Relaxed structures: I4/mmm In(110) on Pm-3m FeNi3(110)

6 cells of In(110) on 4 of FeNi3(110), with [001] along [1-10]; the film is strained by +5.0% and −0.1% in the plane and −3.9% along its normal. The learned potential PET-MAD placed the film on the substrate, for up to three pairs of terminations. DFT then relaxed up to 6 Å on each side of the interface, with the rest of the substrate held and the rest of the film rigid, and the same atoms of each slab alone.

The interface (Fe20In30Ni60), relaxed in r2SCAN+rVV10:
110
Lattice="0 4.9563 0 -14.0184 0 0 0 0 35.84" pbc="T T F"
Ni -10.514 0 6.96
Ni -7.009 0 6.96
Ni -3.505 0 6.96
Ni 0 0 6.96
Fe -10.514 2.478 6.96
Fe -7.009 2.478 6.96
Fe -3.505 2.478 6.96
Fe 0 2.478 6.96
Ni -12.266 1.239 8.199
Ni -8.761 1.239 8.199
Ni -5.257 1.239 8.199
Ni -1.752 1.239 8.199
Ni -12.266 3.717 8.199
Ni -8.761 3.717 8.199
Ni -5.257 3.717 8.199
Ni -1.752 3.717 8.199
Fe -10.514 0 9.438
Fe -7.009 0 9.438
Fe -3.505 0 9.438
Fe 0 0 9.438
Ni -10.514 2.478 9.438
Ni -7.009 2.478 9.438
Ni -3.505 2.478 9.438
Ni 0 2.478 9.438
Ni -12.266 1.239 10.677
Ni -8.761 1.239 10.677
Ni -5.257 1.239 10.677
Ni -1.752 1.239 10.677
Ni -12.266 3.717 10.677
Ni -8.761 3.717 10.677
Ni -5.257 3.717 10.677
Ni -1.752 3.717 10.677
Ni -10.514 0 11.916
Ni -7.009 0 11.916
Ni -3.505 0 11.916
Ni 0 0 11.916
Fe -10.514 2.478 11.916
Fe -7.009 2.478 11.916
Fe -3.505 2.478 11.916
Fe 0 2.478 11.916
Ni -12.266 1.238 13.148
Ni -12.266 3.72 13.148
Ni -8.759 1.238 13.152
Ni -5.257 1.24 13.153
Ni -1.755 1.238 13.152
Ni -8.759 3.72 13.152
Ni -5.257 3.718 13.153
Ni -1.755 3.72 13.152
Fe -10.509 0.002 14.407
Fe -7.001 0.002 14.407
Fe -3.512 0.002 14.407
Fe -0.005 0.002 14.407
Ni -10.515 2.48 14.383
Ni -7.006 2.48 14.399
Ni -3.507 2.48 14.399
Ni 0.001 2.48 14.384
Ni -12.266 1.243 15.611
Ni -8.76 1.244 15.614
Ni -5.257 1.246 15.63
Ni -1.753 1.244 15.615
Ni -12.266 3.719 15.611
Ni -8.76 3.717 15.614
Ni -5.257 3.715 15.629
Ni -1.753 3.717 15.615
Ni -10.528 0.004 16.85
Ni -14.003 0.004 16.851
Ni -7.018 0.003 16.851
Ni -3.496 0.003 16.851
Fe -14.005 2.481 16.875
Fe -10.527 2.481 16.874
Fe -7.018 2.482 16.941
Fe -3.496 2.481 16.944
Ni -8.791 1.234 18.043
Ni -1.722 1.233 18.045
Ni -8.791 3.73 18.043
Ni -1.721 3.731 18.044
Ni -12.264 1.234 18.077
Ni -5.258 1.231 18.077
Ni -12.264 3.73 18.077
Ni -5.258 3.732 18.076
In -7.12 0.006 19.613
In -3.405 0.003 19.608
In -10.407 2.487 19.683
In -0.105 2.484 19.681
In -12.256 0.005 20.345
In -5.256 2.483 20.329
In -0.916 0.038 21.77
In -9.647 0.065 21.862
In -7.842 2.543 21.903
In -2.714 2.517 21.963
In -5.277 0.028 22.358
In -12.289 2.505 22.371
In -12.278 0.025 24.431
In -7.605 0.025 24.431
In -2.932 0.025 24.431
In -9.942 2.503 24.431
In -5.269 2.503 24.431
In -0.596 2.503 24.431
In -9.941 0.019 26.673
In -5.268 0.019 26.673
In -0.595 0.019 26.673
In -12.277 2.497 26.673
In -7.605 2.497 26.673
In -2.932 2.497 26.673
In -12.277 0.025 28.94
In -7.604 0.025 28.94
In -2.931 0.025 28.94
In -9.941 2.503 28.94
In -5.268 2.503 28.94
In -0.595 2.503 28.94

The strained slab of I4/mmm In(110) alone (In30), relaxed in r2SCAN+rVV10:
30
Lattice="0 4.9563 0 -14.0184 0 0 0 0 22.4" pbc="T T F"
In -12.289 0.028 6.691
In -7.616 0.028 6.691
In -2.943 0.028 6.691
In -9.953 2.506 6.691
In -5.28 2.506 6.691
In -0.607 2.506 6.691
In -9.953 0.024 8.959
In -5.28 0.024 8.959
In -0.607 0.024 8.959
In -12.289 2.502 8.959
In -7.616 2.502 8.959
In -2.944 2.502 8.959
In -12.289 0.025 11.2
In -7.616 0.025 11.2
In -2.943 0.025 11.2
In -9.952 2.504 11.2
In -5.28 2.504 11.2
In -0.607 2.504 11.2
In -9.952 0.02 13.441
In -5.279 0.02 13.441
In -0.606 0.02 13.441
In -12.288 2.498 13.441
In -7.615 2.498 13.441
In -2.943 2.498 13.441
In -12.288 0.025 15.708
In -7.615 0.025 15.708
In -2.942 0.025 15.708
In -9.951 2.504 15.708
In -5.279 2.504 15.708
In -0.606 2.504 15.708

The interface (Fe20In30Ni60), relaxed in r2SCAN+rVV10:
110
Lattice="0 4.9563 0 -14.0184 0 0 0 0 35.84" pbc="T T F"
Ni -12.266 1.239 6.893
Ni -8.761 1.239 6.893
Ni -5.257 1.239 6.893
Ni -1.752 1.239 6.893
Ni -12.266 3.717 6.893
Ni -8.761 3.717 6.893
Ni -5.257 3.717 6.893
Ni -1.752 3.717 6.893
Fe -10.514 0 8.132
Fe -7.009 0 8.132
Fe -3.505 0 8.132
Fe 0 0 8.132
Ni -10.514 2.478 8.132
Ni -7.009 2.478 8.132
Ni -3.505 2.478 8.132
Ni 0 2.478 8.132
Ni -12.266 1.239 9.371
Ni -8.761 1.239 9.371
Ni -5.257 1.239 9.371
Ni -1.752 1.239 9.371
Ni -12.266 3.717 9.371
Ni -8.761 3.717 9.371
Ni -5.257 3.717 9.371
Ni -1.752 3.717 9.371
Ni -10.514 0 10.61
Ni -7.009 0 10.61
Ni -3.505 0 10.61
Ni 0 0 10.61
Fe -10.514 2.478 10.61
Fe -7.009 2.478 10.61
Fe -3.505 2.478 10.61
Fe 0 2.478 10.61
Ni -12.266 1.239 11.849
Ni -8.761 1.239 11.849
Ni -5.257 1.239 11.849
Ni -1.752 1.239 11.849
Ni -12.266 3.717 11.849
Ni -8.761 3.717 11.849
Ni -5.257 3.717 11.849
Ni -1.752 3.717 11.849
Fe -7.009 0 13.081
Fe 0 0.001 13.082
Ni -10.516 2.478 13.082
Ni -7.009 2.479 13.088
Ni -3.503 2.478 13.082
Ni 0 2.477 13.09
Fe -10.516 4.956 13.088
Fe -3.503 4.956 13.088
Ni -12.27 1.235 14.325
Ni -8.763 1.236 14.32
Ni -5.256 1.236 14.321
Ni -1.749 1.235 14.325
Ni -12.27 3.719 14.325
Ni -8.763 3.721 14.321
Ni -5.256 3.721 14.321
Ni -1.749 3.719 14.325
Ni -7.01 0.003 15.548
Ni -10.517 0.003 15.57
Ni -3.502 0.002 15.571
Fe -10.518 2.48 15.551
Fe -7.01 2.482 15.578
Fe -3.501 2.48 15.552
Fe 0 2.473 15.588
Ni 0 4.949 15.558
Ni -12.271 1.231 16.812
Ni -8.761 1.24 16.8
Ni -5.259 1.239 16.801
Ni -1.746 1.231 16.813
Ni -12.266 3.72 16.818
Ni -8.765 3.724 16.799
Ni -5.255 3.724 16.8
Ni -1.752 3.719 16.819
Ni -10.513 2.466 17.945
Ni -3.507 2.465 17.946
Fe -7.012 0 17.966
Fe 0.001 0.01 17.979
Ni -7.011 2.529 18.025
Fe -10.511 4.947 18.015
Fe -3.508 4.947 18.014
Ni -14.016 2.45 18.051
In -8.795 1.457 19.603
In -5.229 1.454 19.6
In -12.166 3.486 19.645
In -1.846 3.479 19.641
In -6.997 3.825 20.402
In -14.009 1.163 20.454
In -11.159 0.882 21.449
In -2.851 0.881 21.407
In -9.486 3.394 22.177
In -4.497 3.392 22.182
In -6.991 1.114 22.404
In -13.997 3.623 22.441
In -13.997 1.108 24.47
In -9.324 1.108 24.47
In -4.651 1.108 24.47
In -11.66 3.587 24.47
In -6.987 3.587 24.47
In -2.315 3.587 24.47
In -11.66 1.103 26.712
In -6.987 1.103 26.712
In -2.314 1.103 26.712
In -13.996 3.581 26.712
In -9.323 3.581 26.712
In -4.651 3.581 26.712
In -13.996 1.108 28.979
In -9.323 1.108 28.979
In -4.65 1.108 28.979
In -11.659 3.587 28.979
In -6.987 3.587 28.979
In -2.314 3.587 28.979
